Relaxed crystal structures

Li2Ca2Si5O13 (P-1), relaxed in r2SCAN:
{"group": "P-1", "cell": {"a": 7.506, "b": 7.745, "c": 10.197, "alpha": 83.34, "beta": 68.76, "gamma": 75.87}, "sites": [["Li", "2i", 0.1639, 0.4058, 0.2481], ["Li", "2i", 0.1805, 0.0759, 0.3646], ["Ca", "2i", 0.0236, 0.1678, 0.105], ["Ca", "2i", 0.4504, 0.8558, 0.8925], ["Si", "2i", 0.148, 0.2289, 0.7631], ["Si", "2i", 0.2167, 0.6909, 0.5392], ["Si", "2i", 0.2635, 0.7666, 0.2353], ["Si", "2i", 0.3163, 0.4503, 0.9086], ["Si", "2i", 0.366, 0.2995, 0.4602], ["O", "2i", 0.0267, 0.7628, 0.6691], ["O", "2i", 0.0738, 0.6916, 0.2432], ["O", "2i", 0.1588, 0.0591, 0.8683], ["O", "2i", 0.1977, 0.3958, 0.8159], ["O", "2i", 0.2188, 0.8229, 0.398], ["O", "2i", 0.2197, 0.496, 0.4937], ["O", "2i", 0.2536, 0.6609, 0.9262], ["O", "2i", 0.2788, 0.3282, 0.0514], ["O", "2i", 0.2937, 0.1765, 0.6034], ["O", "2i", 0.2967, 0.9428, 0.1387], ["O", "2i", 0.3496, 0.2232, 0.3282], ["O", "2i", 0.4132, 0.6851, 0.5694], ["O", "2i", 0.4478, 0.6001, 0.1887]]}

Na2Sr2Si5O13 (P-1), relaxed in r2SCAN:
{"group": "P-1", "cell": {"a": 7.636, "b": 8.241, "c": 10.547, "alpha": 82.17, "beta": 69.09, "gamma": 75.77}, "sites": [["Na", "2i", 0.123, 0.4306, 0.2671], ["Na", "2i", 0.1557, 0.0687, 0.4739], ["Sr", "2i", 0.0227, 0.1633, 0.1139], ["Sr", "2i", 0.4686, 0.8471, 0.8785], ["Si", "2i", 0.1387, 0.2283, 0.7722], ["Si", "2i", 0.2307, 0.6935, 0.5248], ["Si", "2i", 0.2765, 0.7744, 0.2247], ["Si", "2i", 0.3122, 0.4437, 0.9033], ["Si", "2i", 0.3488, 0.32, 0.4758], ["O", "2i", 0.0577, 0.7905, 0.6428], ["O", "2i", 0.0854, 0.7139, 0.2255], ["O", "2i", 0.1674, 0.0621, 0.866], ["O", "2i", 0.1877, 0.3888, 0.8176], ["O", "2i", 0.2266, 0.8119, 0.3851], ["O", "2i", 0.2067, 0.5069, 0.5069], ["O", "2i", 0.2629, 0.6428, 0.9073], ["O", "2i", 0.2691, 0.3366, 0.0466], ["O", "2i", 0.2665, 0.1976, 0.6116], ["O", "2i", 0.3138, 0.9383, 0.1293], ["O", "2i", 0.3372, 0.2456, 0.3496], ["O", "2i", 0.4371, 0.6729, 0.5387], ["O", "2i", 0.4553, 0.615, 0.1873]]}

Li2Sr2Ge5O13 (P-1), relaxed in r2SCAN:
{"group": "P-1", "cell": {"a": 7.929, "b": 8.061, "c": 10.747, "alpha": 83.5, "beta": 68.64, "gamma": 76.21}, "sites": [["Li", "2i", 0.179, 0.3942, 0.2607], ["Li", "2i", 0.1794, 0.0737, 0.3709], ["Sr", "2i", 0.0127, 0.1816, 0.1111], ["Sr", "2i", 0.4482, 0.8822, 0.8837], ["Ge", "2i", 0.1401, 0.2513, 0.7711], ["Ge", "2i", 0.2093, 0.6914, 0.5368], ["Ge", "2i", 0.2637, 0.7595, 0.2317], ["Ge", "2i", 0.3172, 0.4572, 0.9245], ["Ge", "2i", 0.3788, 0.2976, 0.4615], ["O", "2i", 0.0071, 0.7615, 0.6641], ["O", "2i", 0.0718, 0.6657, 0.2581], ["O", "2i", 0.1445, 0.0708, 0.8731], ["O", "2i", 0.1641, 0.4273, 0.8421], ["O", "2i", 0.2224, 0.8318, 0.395], ["O", "2i", 0.2181, 0.4938, 0.4806], ["O", "2i", 0.2582, 0.6727, 0.9489], ["O", "2i", 0.2896, 0.3182, 0.0621], ["O", "2i", 0.3226, 0.1912, 0.6191], ["O", "2i", 0.2926, 0.9436, 0.136], ["O", "2i", 0.3506, 0.2037, 0.3382], ["O", "2i", 0.3911, 0.68, 0.5944], ["O", "2i", 0.4512, 0.5854, 0.1944]]}

Na2Mg2Si5O13 (C2/m), relaxed in r2SCAN:
{"group": "C2/m", "cell": {"a": 15.215, "b": 7.489, "c": 11.705, "beta": 128.97}, "sites": [["Na", "4i", 0.0824, 0, 0.2295], ["Na", "4i", 0.1782, 0, 0.8836], ["Mg", "8j", 0.0457, 0.2522, 0.4072], ["Si", "4i", 0.2772, 0, 0.5961], ["Si", "8j", 0.0706, 0.2919, 0.9503], ["Si", "8j", 0.2333, 0.2902, 0.7383], ["O", "4g", 0, 0.2021, 0], ["O", "4i", 0.1426, 0, 0.4588], ["O", "4i", 0.2328, 0, 0.245], ["O", "4i", 0.371, 0, 0.5716], ["O", "4i", 0.4568, 0, 0.0743], ["O", "8j", 0.0414, 0.2008, 0.8088], ["O", "8j", 0.1018, 0.2542, 0.624], ["O", "8j", 0.1991, 0.3167, 0.3074], ["O", "8j", 0.207, 0.2709, 0.0916]]}

Li2Mg2Ge5O13 (P-1), relaxed in r2SCAN:
{"group": "P-1", "cell": {"a": 7.959, "b": 8.012, "c": 9.988, "alpha": 83.46, "beta": 68.16, "gamma": 68.4}, "sites": [["Li", "2i", 0.1659, 0.3833, 0.2349], ["Li", "2i", 0.2328, 0.0588, 0.3112], ["Mg", "2i", 0.0042, 0.122, 0.1088], ["Mg", "2i", 0.4074, 0.8207, 0.9063], ["Ge", "2i", 0.1639, 0.2263, 0.767], ["Ge", "2i", 0.194, 0.6986, 0.5594], ["Ge", "2i", 0.2362, 0.7473, 0.2414], ["Ge", "2i", 0.3209, 0.4621, 0.9102], ["Ge", "2i", 0.3914, 0.2803, 0.447], ["O", "2i", -0.0061, 0.7758, 0.7133], ["O", "2i", 0.0571, 0.6594, 0.2612], ["O", "2i", 0.1586, 0.047, 0.8832], ["O", "2i", 0.1816, 0.4094, 0.8309], ["O", "2i", 0.1795, 0.8447, 0.412], ["O", "2i", 0.2075, 0.4922, 0.5051], ["O", "2i", 0.2187, 0.6925, 0.9378], ["O", "2i", 0.3517, 0.3206, 0.0478], ["O", "2i", 0.3459, 0.1442, 0.5995], ["O", "2i", 0.2521, 0.9207, 0.1236], ["O", "2i", 0.3844, 0.1972, 0.2988], ["O", "2i", 0.3857, 0.6961, 0.6023], ["O", "2i", 0.4453, 0.5624, 0.2186]]}

Na2Ca2Si5O13 (P-1), relaxed in r2SCAN:
{"group": "P-1", "cell": {"a": 7.501, "b": 8.011, "c": 10.295, "alpha": 82.58, "beta": 68.46, "gamma": 75.17}, "sites": [["Na", "2i", 0.1217, 0.4331, 0.2663], ["Na", "2i", 0.1548, 0.0687, 0.479], ["Ca", "2i", 0.0292, 0.1569, 0.1107], ["Ca", "2i", 0.467, 0.8438, 0.885], ["Si", "2i", 0.151, 0.2204, 0.7695], ["Si", "2i", 0.226, 0.692, 0.533], ["Si", "2i", 0.2769, 0.7761, 0.225], ["Si", "2i", 0.307, 0.4496, 0.9076], ["Si", "2i", 0.3567, 0.3163, 0.4671], ["O", "2i", 0.0474, 0.7988, 0.6522], ["O", "2i", 0.0724, 0.725, 0.2374], ["O", "2i", 0.1743, 0.0535, 0.8701], ["O", "2i", 0.1909, 0.3916, 0.8143], ["O", "2i", 0.2402, 0.8118, 0.3878], ["O", "2i", 0.1975, 0.5037, 0.5088], ["O", "2i", 0.2472, 0.6554, 0.9181], ["O", "2i", 0.2652, 0.3297, 0.0491], ["O", "2i", 0.2933, 0.185, 0.6059], ["O", "2i", 0.3176, 0.9411, 0.1244], ["O", "2i", 0.3457, 0.2371, 0.3387], ["O", "2i", 0.4284, 0.6586, 0.56], ["O", "2i", 0.4516, 0.6038, 0.1818]]}

Li2Ca2Ge5O13 (P-1), relaxed in r2SCAN:
{"group": "P-1", "cell": {"a": 7.805, "b": 7.932, "c": 10.498, "alpha": 83.8, "beta": 68.71, "gamma": 75.11}, "sites": [["Li", "2i", 0.1635, 0.3952, 0.2506], ["Li", "2i", 0.195, 0.0681, 0.3515], ["Ca", "2i", 0.0264, 0.1602, 0.1047], ["Ca", "2i", 0.4457, 0.8562, 0.8958], ["Ge", "2i", 0.1536, 0.2331, 0.7627], ["Ge", "2i", 0.2119, 0.6912, 0.545], ["Ge", "2i", 0.267, 0.7565, 0.2316], ["Ge", "2i", 0.3066, 0.4617, 0.9207], ["Ge", "2i", 0.374, 0.295, 0.454], ["O", "2i", 0.0109, 0.778, 0.6761], ["O", "2i", 0.0657, 0.6759, 0.2609], ["O", "2i", 0.1592, 0.057, 0.8744], ["O", "2i", 0.185, 0.4212, 0.8166], ["O", "2i", 0.2395, 0.8269, 0.3957], ["O", "2i", 0.2011, 0.4925, 0.4947], ["O", "2i", 0.2333, 0.6825, 0.9487], ["O", "2i", 0.2765, 0.3146, 0.0572], ["O", "2i", 0.3252, 0.162, 0.6029], ["O", "2i", 0.2994, 0.9421, 0.1322], ["O", "2i", 0.3534, 0.2122, 0.3183], ["O", "2i", 0.4023, 0.6639, 0.5994], ["O", "2i", 0.4475, 0.5692, 0.1805]]}

Li2Sr2Si5O13 (P-1), relaxed in r2SCAN:
{"group": "P-1", "cell": {"a": 7.644, "b": 7.927, "c": 10.421, "alpha": 83.21, "beta": 69.08, "gamma": 76.47}, "sites": [["Li", "2i", 0.1722, 0.4043, 0.2547], ["Li", "2i", 0.1675, 0.0804, 0.378], ["Sr", "2i", 0.0138, 0.1834, 0.1087], ["Sr", "2i", 0.4521, 0.8723, 0.8825], ["Si", "2i", 0.1357, 0.2417, 0.7684], ["Si", "2i", 0.2211, 0.6931, 0.5321], ["Si", "2i", 0.2616, 0.7687, 0.2359], ["Si", "2i", 0.3231, 0.4439, 0.9105], ["Si", "2i", 0.3671, 0.3019, 0.466], ["O", "2i", 0.0297, 0.7514, 0.657], ["O", "2i", 0.0812, 0.6832, 0.2418], ["O", "2i", 0.1463, 0.0698, 0.8646], ["O", "2i", 0.1826, 0.3978, 0.8324], ["O", "2i", 0.2135, 0.8244, 0.3961], ["O", "2i", 0.2426, 0.5003, 0.4839], ["O", "2i", 0.2756, 0.6488, 0.9217], ["O", "2i", 0.2869, 0.3322, 0.054], ["O", "2i", 0.2849, 0.1993, 0.6136], ["O", "2i", 0.2862, 0.943, 0.1432], ["O", "2i", 0.3391, 0.2218, 0.3439], ["O", "2i", 0.4085, 0.7034, 0.5655], ["O", "2i", 0.4525, 0.6175, 0.1931]]}

Li2Mg2Si5O13 (P-1), relaxed in r2SCAN:
{"group": "P-1", "cell": {"a": 7.591, "b": 7.568, "c": 9.796, "alpha": 84.55, "beta": 66.71, "gamma": 73.71}, "sites": [["Li", "2i", 0.1676, 0.3911, 0.2358], ["Li", "2i", 0.2021, 0.0832, 0.3806], ["Mg", "2i", 0.0384, 0.1576, 0.1131], ["Mg", "2i", 0.3584, 0.8473, 0.8897], ["Si", "2i", 0.1475, 0.2189, 0.7438], ["Si", "2i", 0.217, 0.7039, 0.5304], ["Si", "2i", 0.2663, 0.7586, 0.214], ["Si", "2i", 0.2888, 0.4477, 0.9006], ["Si", "2i", 0.3818, 0.2926, 0.4387], ["O", "2i", 0.014, 0.7802, 0.6676], ["O", "2i", 0.0799, 0.6713, 0.2417], ["O", "2i", 0.1474, 0.0467, 0.8528], ["O", "2i", 0.25, 0.3677, 0.7668], ["O", "2i", 0.227, 0.831, 0.3806], ["O", "2i", 0.2366, 0.5, 0.4773], ["O", "2i", 0.2072, 0.6685, 0.9095], ["O", "2i", 0.2082, 0.333, 0.0455], ["O", "2i", 0.2693, 0.158, 0.5661], ["O", "2i", 0.2715, 0.9253, 0.1008], ["O", "2i", 0.3946, 0.2191, 0.2861], ["O", "2i", 0.4059, 0.7112, 0.5633], ["O", "2i", 0.4657, 0.5917, 0.1575]]}
